Relaxed structures from a DFT study of the etch step (*O)3SiH + H2O(g) → (*O)3Si(OH) + H2(g) (H2O replacing H) on α-cristobalite SiO2(101) with 4.9 single silanols per nm²

They can include metastable forms, forms that only their symmetry keeps from distorting, and reference structures, such as a clean host or a free molecule. Many lattices were held, and may come from another functional. Learned potentials proposed many of the starting structures, and made any amorphous part.

A slab (18 H, 64 O and 32 Si atoms), relaxed in r2SCAN+rVV10 with the first 40 atoms held:
114
Lattice="12.8567 0 0 -2.0524 12.6918 0 0 0 25" pbc="T T F"
H 7.08 2.814 6
H 3.353 5.987 6
H -0.375 9.16 6
H 8.755 12.333 6
H 1.73 0.184 6.474
H 10.859 3.357 6.474
H 7.132 6.53 6.474
H 3.405 9.703 6.474
O 5.86 1.102 7.332
O 2.133 4.275 7.332
O 11.262 7.448 7.332
O 7.535 10.621 7.332
Si 6.589 2.542 7.355
Si 2.862 5.715 7.355
Si -0.866 8.888 7.355
Si 8.264 12.061 7.355
Si 2.254 0.295 7.843
O 9.267 0.518 7.774
Si 11.383 3.467 7.843
O 5.539 3.691 7.774
Si 7.656 6.64 7.843
O 1.812 6.864 7.774
Si 3.929 9.813 7.843
O 10.941 10.037 7.774
O 0 2.816 7.898
O 9.129 5.989 7.898
O 5.402 9.162 7.898
O 1.675 12.335 7.898
Si 5.232 0.017 8.345
O 2.383 1.84 8.29
Si 1.505 3.19 8.345
O 11.512 5.013 8.29
Si 10.634 6.363 8.345
O 7.785 8.186 8.29
Si 6.907 9.536 8.345
O 4.058 11.358 8.29
O 7.806 2.577 8.414
O 4.078 5.75 8.414
O 0.351 8.923 8.414
O 9.481 12.096 8.414
Si 9.109 1.722 8.848
O 10.409 2.679 8.864
Si 5.378 4.892 8.854
O 6.68 5.849 8.865
Si 1.649 8.064 8.853
O 2.954 9.018 8.867
Si 10.778 11.238 8.853
O -0.774 12.191 8.865
O 5.264 0.634 9.835
O 1.537 3.837 9.821
O 10.667 7.014 9.818
O 6.899 10.169 9.833
O 8.936 1.151 10.347
O 1.444 7.478 10.344
O 10.554 10.668 10.347
O 5.191 4.318 10.354
O 0.111 2.144 11.223
O 9.172 5.362 11.203
Si 9.978 6.766 11.25
Si 4.591 0.398 11.28
Si 0.87 3.576 11.261
O 5.456 8.53 11.295
Si 6.249 9.947 11.292
O 1.721 11.693 11.265
O 3.583 1.627 11.583
O -0.167 4.769 11.594
O 8.968 7.98 11.579
O 5.247 11.158 11.659
Si 9.422 1.394 11.873
Si 5.664 4.523 11.892
Si 1.908 7.683 11.882
Si 11.058 10.854 11.877
O 10.886 0.77 12.135
O 7.14 3.923 12.141
O 3.379 7.059 12.121
O -0.332 10.216 12.057
O 9.547 2.965 12.23
O 5.772 6.093 12.267
O 2.042 9.246 12.258
O -1.663 12.416 12.272
O 5.741 0.422 12.42
Si 12.44 1.118 12.372
O 2.028 3.606 12.393
Si 8.686 4.323 12.355
O 11.13 6.758 12.386
Si 4.915 7.454 12.38
O 7.425 9.956 12.402
Si 1.2 10.624 12.376
Si 3.348 2.734 12.742
Si -0.406 5.892 12.739
Si 8.742 9.082 12.746
O 8.355 0.647 12.825
O 4.616 3.736 12.841
O 0.86 6.894 12.831
O 10.015 10.075 12.841
Si 5.05 12.311 12.794
O -0.18 1.82 13.826
O 8.92 5.023 13.811
O 1.416 11.288 13.837
O 5.06 8.093 13.883
O 2.999 1.989 14.149
H 9.828 4.977 14.147
H 4.916 11.718 14.127
H 0.729 1.777 14.16
O -0.759 5.161 14.153
H 5.966 8.242 14.191
O 8.395 8.336 14.151
H 3.374 1.11 14.288
H -0.409 4.272 14.289
H 8.712 7.431 14.263
H 1.942 10.726 14.451
H 3.671 9.069 14.754
O 2.947 9.53 15.215
H 3.147 9.461 16.151

A slab (18 H, 64 O and 32 Si atoms), relaxed in r2SCAN+rVV10 with the first 40 atoms held:
114
Lattice="12.8567 0 0 -2.0524 12.6918 0 0 0 25" pbc="T T F"
H 7.08 2.814 6
H 3.353 5.987 6
H -0.375 9.16 6
H 8.755 12.333 6
H 1.73 0.184 6.474
H 10.859 3.357 6.474
H 7.132 6.53 6.474
H 3.405 9.703 6.474
O 5.86 1.102 7.332
O 2.133 4.275 7.332
O 11.262 7.448 7.332
O 7.535 10.621 7.332
Si 6.589 2.542 7.355
Si 2.862 5.715 7.355
Si -0.866 8.888 7.355
Si 8.264 12.061 7.355
Si 2.254 0.295 7.843
O 9.267 0.518 7.774
Si 11.383 3.467 7.843
O 5.539 3.691 7.774
Si 7.656 6.64 7.843
O 1.812 6.864 7.774
Si 3.929 9.813 7.843
O 10.941 10.037 7.774
O 0 2.816 7.898
O 9.129 5.989 7.898
O 5.402 9.162 7.898
O 1.675 12.335 7.898
Si 5.232 0.017 8.345
O 2.383 1.84 8.29
Si 1.505 3.19 8.345
O 11.512 5.013 8.29
Si 10.634 6.363 8.345
O 7.785 8.186 8.29
Si 6.907 9.536 8.345
O 4.058 11.358 8.29
O 7.806 2.577 8.414
O 4.078 5.75 8.414
O 0.351 8.923 8.414
O 9.481 12.096 8.414
Si 9.106 1.719 8.854
O 10.408 2.675 8.865
Si 5.378 4.892 8.853
O 6.681 5.848 8.865
Si 1.651 8.065 8.854
O 2.953 9.021 8.866
Si 10.781 11.238 8.855
O -0.774 12.194 8.865
O 5.244 0.658 9.824
O 1.523 3.834 9.822
O 10.651 7.006 9.823
O 6.924 10.18 9.823
O 8.914 1.148 10.355
O 5.187 4.321 10.353
O 1.458 7.487 10.35
O 10.589 10.666 10.355
O 0.051 2.179 11.233
O 9.176 5.354 11.236
O 5.443 8.531 11.232
O 1.713 11.705 11.244
Si 4.561 0.425 11.263
Si 0.837 3.597 11.258
Si 9.967 6.769 11.26
Si 6.237 9.944 11.259
O 3.555 1.646 11.591
O -0.18 4.81 11.58
O 8.952 7.984 11.584
O 5.224 11.158 11.585
Si 9.374 1.366 11.895
Si 5.648 4.544 11.891
Si 1.917 7.708 11.89
Si 11.047 10.883 11.895
O 10.846 0.763 12.155
O 7.116 3.935 12.159
O 3.389 7.103 12.152
O -0.34 10.274 12.159
O 9.488 2.934 12.265
O 5.767 6.113 12.257
O 2.034 9.277 12.251
O -1.693 12.451 12.265
O 5.721 0.444 12.391
Si 12.395 1.143 12.381
O 1.993 3.622 12.391
Si 8.665 4.317 12.383
O 11.123 6.79 12.393
Si 4.935 7.491 12.377
O 7.393 9.963 12.392
Si 1.208 10.657 12.385
Si 3.319 2.764 12.743
Si -0.411 5.923 12.738
Si 8.717 9.099 12.739
Si 4.992 12.273 12.742
O 8.316 0.578 12.833
O 4.589 3.763 12.836
O 0.858 6.923 12.831
O 9.985 10.099 12.834
O -0.22 1.838 13.836
O 8.904 5.009 13.84
O 5.176 8.183 13.834
O 1.452 11.33 13.848
O -0.76 5.188 14.149
H 0.687 1.784 14.174
O 2.962 2.05 14.161
H 9.812 4.965 14.174
H 6.084 8.136 14.169
O 8.365 8.366 14.151
H 2.363 11.297 14.174
O 4.644 11.54 14.156
H -0.385 4.312 14.301
H 8.741 7.49 14.304
H 5.013 10.661 14.304
H 3.422 1.233 14.387
H 6.175 2.243 14.82
H 6.359 1.645 15.224

A slab (18 H, 64 O and 32 Si atoms), relaxed in r2SCAN+rVV10 with the first 40 atoms held:
114
Lattice="12.8567 0 0 -2.0524 12.6918 0 0 0 25" pbc="T T F"
H 7.08 2.814 6
H 3.353 5.987 6
H -0.375 9.16 6
H 8.755 12.333 6
H 1.73 0.184 6.474
H 10.859 3.357 6.474
H 7.132 6.53 6.474
H 3.405 9.703 6.474
O 5.86 1.102 7.332
O 2.133 4.275 7.332
O 11.262 7.448 7.332
O 7.535 10.621 7.332
Si 6.589 2.542 7.355
Si 2.862 5.715 7.355
Si -0.866 8.888 7.355
Si 8.264 12.061 7.355
Si 2.254 0.295 7.843
O 9.267 0.518 7.774
Si 11.383 3.467 7.843
O 5.539 3.691 7.774
Si 7.656 6.64 7.843
O 1.812 6.864 7.774
Si 3.929 9.813 7.843
O 10.941 10.037 7.774
O 0 2.816 7.898
O 9.129 5.989 7.898
O 5.402 9.162 7.898
O 1.675 12.335 7.898
Si 5.232 0.017 8.345
O 2.383 1.84 8.29
Si 1.505 3.19 8.345
O 11.512 5.013 8.29
Si 10.634 6.363 8.345
O 7.785 8.186 8.29
Si 6.907 9.536 8.345
O 4.058 11.358 8.29
O 7.806 2.577 8.414
O 4.078 5.75 8.414
O 0.351 8.923 8.414
O 9.481 12.096 8.414
Si 9.107 1.721 8.846
Si 1.654 8.068 8.848
Si 10.777 11.237 8.848
O 10.41 2.675 8.867
Si 5.375 4.89 8.852
O 6.68 5.844 8.866
O 2.954 9.026 8.865
O -0.774 12.19 8.868
O 5.284 0.642 9.831
O 1.504 3.831 9.829
O 10.689 6.984 9.832
O 6.916 10.174 9.831
O 8.925 1.131 10.337
O 5.153 4.299 10.338
O 1.48 7.499 10.346
O 10.547 10.655 10.337
O 9.21 5.339 11.248
Si 4.634 0.397 11.281
O 0.151 2.148 11.307
Si 0.897 3.592 11.303
Si 10.038 6.73 11.284
O 5.554 8.48 11.29
Si 6.305 9.913 11.301
O 1.763 11.692 11.255
O 3.616 1.606 11.603
O 9.027 7.949 11.605
O -0.131 4.768 11.699
O 5.279 11.102 11.688
Si 9.437 1.346 11.855
Si 5.697 4.477 11.855
Si 1.99 7.702 11.87
Si 11.09 10.82 11.85
O 7.169 3.83 11.993
O -0.295 10.17 11.981
O 10.903 0.702 12.078
O 3.456 7.068 12.082
O 9.581 2.909 12.236
O 5.835 6.036 12.244
O -1.618 12.383 12.249
Si 8.688 4.257 12.335
O 2.107 9.268 12.272
Si 1.22 10.611 12.323
O 5.784 0.39 12.418
Si 12.445 1.058 12.36
O 2.098 3.617 12.385
O 11.181 6.726 12.423
Si 5.001 7.415 12.389
O 7.499 9.948 12.393
O 8.395 0.595 12.829
Si 3.392 2.726 12.752
O 4.683 3.694 12.849
Si -0.314 5.933 12.829
O 0.933 6.957 12.824
Si 8.799 9.06 12.758
Si 5.083 12.266 12.806
O 10.08 10.049 12.851
O 8.852 4.904 13.817
O 1.347 11.351 13.778
O 12.574 1.666 13.882
O 5.154 8.023 13.883
H 4.937 11.701 14.149
H 0.62 1.867 14.175
O 3.022 1.987 14.16
H 6.053 8.141 14.217
O 8.46 8.335 14.175
H 3.363 1.091 14.27
O -0.382 5.364 14.329
H 8.807 7.443 14.303
H 9.388 4.361 14.422
H 11.806 4.712 14.604
H 1.309 10.789 14.557
H 11.309 2.66 14.709
O 10.774 3.353 15.153
H 10.85 3.179 16.096

A slab (18 H, 64 O and 32 Si atoms), relaxed in r2SCAN+rVV10 with the first 40 atoms held:
114
Lattice="12.8567 0 0 -2.0524 12.6918 0 0 0 25" pbc="T T F"
H 7.08 2.814 6
H 3.353 5.987 6
H -0.375 9.16 6
H 8.755 12.333 6
H 1.73 0.184 6.474
H 10.859 3.357 6.474
H 7.132 6.53 6.474
H 3.405 9.703 6.474
O 5.86 1.102 7.332
O 2.133 4.275 7.332
O 11.262 7.448 7.332
O 7.535 10.621 7.332
Si 6.589 2.542 7.355
Si 2.862 5.715 7.355
Si -0.866 8.888 7.355
Si 8.264 12.061 7.355
Si 2.254 0.295 7.843
O 9.267 0.518 7.774
Si 11.383 3.467 7.843
O 5.539 3.691 7.774
Si 7.656 6.64 7.843
O 1.812 6.864 7.774
Si 3.929 9.813 7.843
O 10.941 10.037 7.774
O 0 2.816 7.898
O 9.129 5.989 7.898
O 5.402 9.162 7.898
O 1.675 12.335 7.898
Si 5.232 0.017 8.345
O 2.383 1.84 8.29
Si 1.505 3.19 8.345
O 11.512 5.013 8.29
Si 10.634 6.363 8.345
O 7.785 8.186 8.29
Si 6.907 9.536 8.345
O 4.058 11.358 8.29
O 7.806 2.577 8.414
O 4.078 5.75 8.414
O 0.351 8.923 8.414
O 9.481 12.096 8.414
Si 9.105 1.721 8.847
Si 1.655 8.07 8.844
O 10.411 2.673 8.866
Si 5.375 4.89 8.851
O 6.68 5.844 8.866
O 2.955 9.026 8.867
Si 10.776 11.237 8.851
O -0.773 12.189 8.868
O 5.279 0.643 9.831
O 1.515 3.816 9.836
O 10.698 6.977 9.837
O 6.92 10.177 9.829
O 8.907 1.141 10.338
O 5.145 4.3 10.335
O 1.482 7.499 10.344
O 10.549 10.652 10.34
O 9.227 5.306 11.23
Si 4.636 0.399 11.284
O 0.168 2.129 11.327
Si 0.913 3.565 11.31
Si 10.033 6.703 11.28
O 5.565 8.477 11.281
Si 6.313 9.912 11.3
O 1.758 11.696 11.256
O 3.622 1.609 11.617
O 9.025 7.918 11.61
O -0.114 4.757 11.686
O 5.283 11.092 11.693
Si 5.707 4.475 11.845
Si 9.435 1.343 11.853
Si 2.014 7.713 11.855
Si 11.086 10.81 11.859
O 10.901 0.691 12.032
O 7.172 3.816 11.964
O -0.295 10.163 11.984
O 3.471 7.07 12.075
O 5.853 6.035 12.231
O 9.575 2.899 12.261
Si 8.684 4.252 12.344
O 2.113 9.273 12.269
Si 1.218 10.615 12.324
O -1.63 12.368 12.272
O 5.789 0.383 12.417
Si 12.43 1.047 12.382
O 2.103 3.618 12.405
O 11.182 6.694 12.428
Si 5.021 7.412 12.381
O 7.51 9.935 12.388
O 8.402 0.581 12.83
Si 3.408 2.731 12.765
O 4.691 3.71 12.848
Si -0.294 5.939 12.776
O 0.959 6.954 12.815
Si 8.799 9.033 12.762
Si 5.087 12.259 12.811
O 10.087 10.014 12.851
O 8.806 4.936 13.801
O 1.349 11.349 13.779
O 12.499 1.651 13.895
O 5.162 8.016 13.877
O 3.061 2.016 14.186
H 6.057 8.131 14.223
O 8.455 8.3 14.172
H 4.933 11.694 14.153
H 3.427 1.134 14.324
H 0.524 1.794 14.262
O -0.406 5.338 14.296
H 8.728 7.377 14.265
H 9.357 4.417 14.451
H 1.291 10.795 14.562
H 0.394 5.425 14.821
H 10.804 2.757 14.928
H 11.274 4.196 15.044
O 10.541 3.608 15.304

A slab (18 H, 64 O and 32 Si atoms), relaxed in r2SCAN+rVV10 with the first 40 atoms held:
114
Lattice="12.8567 0 0 -2.0524 12.6918 0 0 0 25" pbc="T T F"
H 7.08 2.814 6
H 3.353 5.987 6
H -0.375 9.16 6
H 8.755 12.333 6
H 1.73 0.184 6.474
H 10.859 3.357 6.474
H 7.132 6.53 6.474
H 3.405 9.703 6.474
O 5.86 1.102 7.332
O 2.133 4.275 7.332
O 11.262 7.448 7.332
O 7.535 10.621 7.332
Si 6.589 2.542 7.355
Si 2.862 5.715 7.355
Si -0.866 8.888 7.355
Si 8.264 12.061 7.355
Si 2.254 0.295 7.843
O 9.267 0.518 7.774
Si 11.383 3.467 7.843
O 5.539 3.691 7.774
Si 7.656 6.64 7.843
O 1.812 6.864 7.774
Si 3.929 9.813 7.843
O 10.941 10.037 7.774
O 0 2.816 7.898
O 9.129 5.989 7.898
O 5.402 9.162 7.898
O 1.675 12.335 7.898
Si 5.232 0.017 8.345
O 2.383 1.84 8.29
Si 1.505 3.19 8.345
O 11.512 5.013 8.29
Si 10.634 6.363 8.345
O 7.785 8.186 8.29
Si 6.907 9.536 8.345
O 4.058 11.358 8.29
O 7.806 2.577 8.414
O 4.078 5.75 8.414
O 0.351 8.923 8.414
O 9.481 12.096 8.414
Si 9.107 1.721 8.845
Si 1.653 8.067 8.849
Si 10.777 11.237 8.848
O 10.41 2.675 8.867
Si 5.375 4.89 8.852
O 6.681 5.843 8.865
O 2.953 9.026 8.865
O -0.774 12.191 8.868
O 5.282 0.643 9.83
O 1.502 3.831 9.83
O 10.687 6.983 9.833
O 6.917 10.174 9.831
O 8.924 1.13 10.335
O 5.156 4.298 10.338
O 1.477 7.497 10.345
O 10.548 10.655 10.337
Si 4.631 0.399 11.281
O 0.146 2.151 11.306
Si 0.895 3.593 11.304
O 9.208 5.342 11.251
Si 10.037 6.733 11.285
O 5.554 8.482 11.289
Si 6.304 9.915 11.301
O 1.761 11.693 11.257
O 3.614 1.608 11.604
O 9.027 7.953 11.605
O -0.133 4.769 11.701
O 5.279 11.104 11.686
Si 9.436 1.345 11.852
Si 5.699 4.477 11.855
Si 1.991 7.699 11.868
Si 11.092 10.821 11.851
O 7.17 3.829 11.996
O -0.294 10.171 11.982
O 10.902 0.699 12.074
O 3.457 7.064 12.074
O 9.584 2.908 12.229
O 5.837 6.037 12.241
O -1.616 12.385 12.247
Si 8.691 4.256 12.336
O 2.11 9.266 12.269
Si 1.223 10.609 12.325
O 5.782 0.393 12.417
Si 12.443 1.058 12.358
O 2.095 3.617 12.386
O 11.181 6.729 12.424
Si 5 7.414 12.386
O 7.498 9.95 12.394
O 8.392 0.598 12.828
Si 3.392 2.728 12.752
O 4.684 3.695 12.848
Si -0.315 5.935 12.83
O 0.935 6.957 12.824
Si 8.799 9.063 12.759
Si 5.081 12.268 12.805
O 10.08 10.053 12.851
O 8.857 4.894 13.821
O 1.353 11.34 13.783
O 12.568 1.665 13.882
O 5.146 8.022 13.88
H 4.934 11.701 14.147
H 0.614 1.86 14.179
O 3.02 1.994 14.161
H 6.042 8.138 14.221
O 8.462 8.339 14.177
H 3.379 1.107 14.287
O -0.382 5.37 14.331
H 8.826 7.456 14.317
H 9.401 4.349 14.418
H 11.808 4.717 14.609
H 1.358 10.771 14.557
H 11.312 2.661 14.708
O 10.775 3.352 15.155
H 10.835 3.166 16.097

A slab (18 H, 64 O and 32 Si atoms), relaxed in r2SCAN+rVV10 with the first 40 atoms held:
114
Lattice="12.8567 0 0 -2.0524 12.6918 0 0 0 25" pbc="T T F"
H 7.08 2.814 6
H 3.353 5.987 6
H -0.375 9.16 6
H 8.755 12.333 6
H 1.73 0.184 6.474
H 10.859 3.357 6.474
H 7.132 6.53 6.474
H 3.405 9.703 6.474
O 5.86 1.102 7.332
O 2.133 4.275 7.332
O 11.262 7.448 7.332
O 7.535 10.621 7.332
Si 6.589 2.542 7.355
Si 2.862 5.715 7.355
Si -0.866 8.888 7.355
Si 8.264 12.061 7.355
Si 2.254 0.295 7.843
O 9.267 0.518 7.774
Si 11.383 3.467 7.843
O 5.539 3.691 7.774
Si 7.656 6.64 7.843
O 1.812 6.864 7.774
Si 3.929 9.813 7.843
O 10.941 10.037 7.774
O 0 2.816 7.898
O 9.129 5.989 7.898
O 5.402 9.162 7.898
O 1.675 12.335 7.898
Si 5.232 0.017 8.345
O 2.383 1.84 8.29
Si 1.505 3.19 8.345
O 11.512 5.013 8.29
Si 10.634 6.363 8.345
O 7.785 8.186 8.29
Si 6.907 9.536 8.345
O 4.058 11.358 8.29
O 7.806 2.577 8.414
O 4.078 5.75 8.414
O 0.351 8.923 8.414
O 9.481 12.096 8.414
Si 9.109 1.722 8.848
O 10.409 2.679 8.864
Si 5.378 4.892 8.854
O 6.68 5.849 8.866
Si 1.649 8.065 8.852
O 2.955 9.018 8.868
Si 10.778 11.238 8.853
O -0.773 12.19 8.866
O 5.265 0.633 9.835
O 1.538 3.836 9.822
O 10.667 7.013 9.819
O 6.898 10.169 9.833
O 8.936 1.151 10.347
O 1.441 7.483 10.346
O 10.552 10.671 10.349
O 5.19 4.315 10.354
O 0.117 2.136 11.222
O 9.169 5.36 11.2
Si 9.979 6.763 11.249
Si 4.593 0.39 11.28
Si 0.872 3.569 11.261
O 5.46 8.524 11.292
Si 6.25 9.942 11.292
O 1.733 11.679 11.262
O 3.579 1.612 11.586
O -0.169 4.758 11.597
O 8.969 7.975 11.583
O 5.248 11.152 11.663
Si 9.423 1.395 11.872
Si 5.662 4.517 11.891
Si 1.906 7.679 11.884
Si 11.058 10.852 11.878
O 10.886 0.771 12.134
O 7.139 3.919 12.139
O 3.379 7.056 12.114
O -0.33 10.216 12.053
O 9.547 2.965 12.231
O 5.769 6.086 12.271
O 2.038 9.238 12.28
O -1.665 12.412 12.281
O 5.743 0.418 12.42
Si 12.44 1.117 12.373
O 2.031 3.6 12.392
Si 8.684 4.323 12.353
O 11.13 6.75 12.386
Si 4.915 7.449 12.378
O 7.428 9.954 12.401
Si 1.201 10.621 12.379
Si 3.347 2.723 12.742
Si -0.408 5.883 12.741
Si 8.742 9.079 12.748
O 8.356 0.648 12.822
O 4.617 3.723 12.839
O 0.86 6.883 12.83
O 10.017 10.07 12.843
Si 5.055 12.311 12.793
O -0.182 1.825 13.825
O 8.917 5.025 13.809
O 1.407 11.294 13.837
O 5.06 8.092 13.879
O 2.997 1.978 14.15
H 9.825 4.98 14.145
H 4.927 11.723 14.129
H 0.728 1.787 14.158
O -0.763 5.152 14.154
H 5.968 8.221 14.19
O 8.39 8.334 14.154
H 3.349 1.087 14.275
H -0.419 4.26 14.286
H 8.705 7.427 14.262
H 1.976 10.761 14.442
H 3.706 9.15 14.753
O 3.045 9.667 15.246
H 3.468 9.897 16.078

A slab (16 H, 64 O and 32 Si atoms), relaxed in r2SCAN+rVV10 with the first 40 atoms held:
112
Lattice="12.8567 0 0 -2.0524 12.6918 0 0 0 25" pbc="T T F"
H 7.08 2.814 6
H 3.353 5.987 6
H -0.375 9.16 6
H 8.755 12.333 6
H 1.73 0.184 6.474
H 10.859 3.357 6.474
H 7.132 6.53 6.474
H 3.405 9.703 6.474
O 5.86 1.102 7.332
O 2.133 4.275 7.332
O 11.262 7.448 7.332
O 7.535 10.621 7.332
Si 6.589 2.542 7.355
Si 2.862 5.715 7.355
Si -0.866 8.888 7.355
Si 8.264 12.061 7.355
Si 2.254 0.295 7.843
O 9.267 0.518 7.774
Si 11.383 3.467 7.843
O 5.539 3.691 7.774
Si 7.656 6.64 7.843
O 1.812 6.864 7.774
Si 3.929 9.813 7.843
O 10.941 10.037 7.774
O 0 2.816 7.898
O 9.129 5.989 7.898
O 5.402 9.162 7.898
O 1.675 12.335 7.898
Si 5.232 0.017 8.345
O 2.383 1.84 8.29
Si 1.505 3.19 8.345
O 11.512 5.013 8.29
Si 10.634 6.363 8.345
O 7.785 8.186 8.29
Si 6.907 9.536 8.345
O 4.058 11.358 8.29
O 7.806 2.577 8.414
O 4.078 5.75 8.414
O 0.351 8.923 8.414
O 9.481 12.096 8.414
Si 9.105 1.719 8.855
O 10.408 2.674 8.865
Si 5.378 4.892 8.854
O 6.681 5.848 8.865
Si 1.651 8.066 8.854
O 2.955 9.021 8.866
Si 10.78 11.238 8.854
O -0.773 12.194 8.866
O 5.251 0.659 9.824
O 1.524 3.831 9.824
O 10.654 7.005 9.824
O 6.926 10.177 9.824
O 8.91 1.149 10.355
O 5.182 4.322 10.354
O 1.455 7.495 10.353
O 10.585 10.667 10.354
O 0.047 2.175 11.232
O 9.177 5.347 11.231
O 5.451 8.519 11.231
O 1.723 11.693 11.23
Si 4.567 0.416 11.259
Si 0.838 3.59 11.26
Si 9.968 6.763 11.259
Si 6.241 9.935 11.259
O 3.55 1.629 11.584
O -0.176 4.804 11.584
O 8.951 7.975 11.584
O 5.225 11.148 11.584
Si 9.368 1.363 11.895
Si 5.64 4.536 11.894
Si 1.914 7.71 11.894
Si 11.043 10.882 11.895
O 3.386 7.105 12.15
O 10.84 0.759 12.153
O 7.113 3.933 12.152
O -0.341 10.278 12.152
O 9.483 2.93 12.273
O 5.756 6.102 12.273
O 2.029 9.276 12.27
O -1.698 12.449 12.27
O 5.721 0.434 12.394
Si 12.388 1.141 12.379
O 1.993 3.608 12.394
Si 8.661 4.314 12.38
O 11.122 6.782 12.393
Si 4.933 7.487 12.379
O 7.395 9.954 12.394
Si 1.207 10.661 12.379
Si 3.317 2.743 12.741
Si -0.41 5.918 12.74
Si 8.719 9.089 12.741
Si 4.992 12.261 12.741
O 8.311 0.573 12.833
O 4.582 3.747 12.832
O 0.856 6.92 12.832
O 9.986 10.091 12.833
O -0.232 1.842 13.833
O 8.897 5.016 13.833
O 5.168 8.188 13.833
O 1.445 11.362 13.832
H 0.674 1.793 14.173
O 2.97 2.007 14.152
H 9.802 4.966 14.175
O -0.759 5.182 14.151
H 6.073 8.138 14.175
O 8.371 8.353 14.152
H 2.351 11.31 14.173
O 4.645 11.526 14.152
H 3.329 1.123 14.294
H -0.395 4.3 14.298
H 8.732 7.469 14.295
H 5.007 10.642 14.294

A slab (16 H, 64 O and 32 Si atoms), relaxed in r2SCAN+rVV10 with the first 40 atoms held:
112
Lattice="12.8567 0 0 -2.0524 12.6918 0 0 0 25" pbc="T T F"
H 7.08 2.814 6
H 3.353 5.987 6
H -0.375 9.16 6
H 8.755 12.333 6
H 1.73 0.184 6.474
H 10.859 3.357 6.474
H 7.132 6.53 6.474
H 3.405 9.703 6.474
O 5.86 1.102 7.332
O 2.133 4.275 7.332
O 11.262 7.448 7.332
O 7.535 10.621 7.332
Si 6.589 2.542 7.355
Si 2.862 5.715 7.355
Si -0.866 8.888 7.355
Si 8.264 12.061 7.355
Si 2.254 0.295 7.843
O 9.267 0.518 7.774
Si 11.383 3.467 7.843
O 5.539 3.691 7.774
Si 7.656 6.64 7.843
O 1.812 6.864 7.774
Si 3.929 9.813 7.843
O 10.941 10.037 7.774
O 0 2.816 7.898
O 9.129 5.989 7.898
O 5.402 9.162 7.898
O 1.675 12.335 7.898
Si 5.232 0.017 8.345
O 2.383 1.84 8.29
Si 1.505 3.19 8.345
O 11.512 5.013 8.29
Si 10.634 6.363 8.345
O 7.785 8.186 8.29
Si 6.907 9.536 8.345
O 4.058 11.358 8.29
O 7.806 2.577 8.414
O 4.078 5.75 8.414
O 0.351 8.923 8.414
O 9.481 12.096 8.414
Si 10.775 11.238 8.85
Si 9.107 1.72 8.853
O 10.409 2.676 8.864
Si 5.379 4.893 8.855
O 6.681 5.848 8.865
Si 1.65 8.067 8.854
O 2.955 9.02 8.867
O -0.772 12.187 8.868
O 5.259 0.624 9.841
O 1.534 3.83 9.825
O 10.668 7.009 9.82
O 6.928 10.179 9.822
O 10.53 10.662 10.338
O 8.927 1.153 10.354
O 5.187 4.331 10.359
O 1.448 7.51 10.36
O 0.114 2.125 11.227
O 9.203 5.329 11.207
O 5.465 8.511 11.226
Si 4.611 0.392 11.298
Si 0.869 3.558 11.264
Si 9.987 6.746 11.253
Si 6.256 9.928 11.263
O 1.731 11.687 11.295
O 3.606 1.618 11.612
O -0.169 4.75 11.601
O 8.962 7.945 11.586
O 5.242 11.135 11.605
Si 9.403 1.366 11.889
Si 5.662 4.541 11.895
Si 1.913 7.691 11.902
Si 11.033 10.836 11.865
O -0.354 10.187 12.017
O 10.877 0.756 12.134
O 7.136 3.934 12.136
O 3.394 7.097 12.127
O 9.519 2.933 12.272
O 5.772 6.107 12.284
O 2.006 9.247 12.344
O -1.675 12.393 12.274
O 5.764 0.395 12.429
Si 12.43 1.1 12.373
O 2.028 3.593 12.393
Si 8.685 4.309 12.365
O 11.143 6.753 12.385
Si 4.937 7.486 12.372
O 7.418 9.931 12.388
Si 1.16 10.622 12.37
Si -0.401 5.877 12.743
Si 8.728 9.056 12.746
O 8.348 0.592 12.829
Si 3.357 2.741 12.754
O 4.615 3.753 12.844
O 0.874 6.871 12.835
O 10.004 10.05 12.837
Si 5.056 12.244 12.781
O -0.185 1.799 13.828
O 8.914 5.03 13.813
O 5.13 8.201 13.827
O 1.295 11.366 13.816
H 0.725 1.76 14.158
O 3.009 2.018 14.172
H 9.815 4.972 14.164
O -0.757 5.157 14.16
H 6.033 8.199 14.177
O 8.386 8.313 14.153
H 4.849 10.564 14.229
O 4.909 11.527 14.222
H 3.437 1.172 14.346
H -0.404 4.271 14.308
H 8.683 7.399 14.252
H 1.337 10.817 14.603
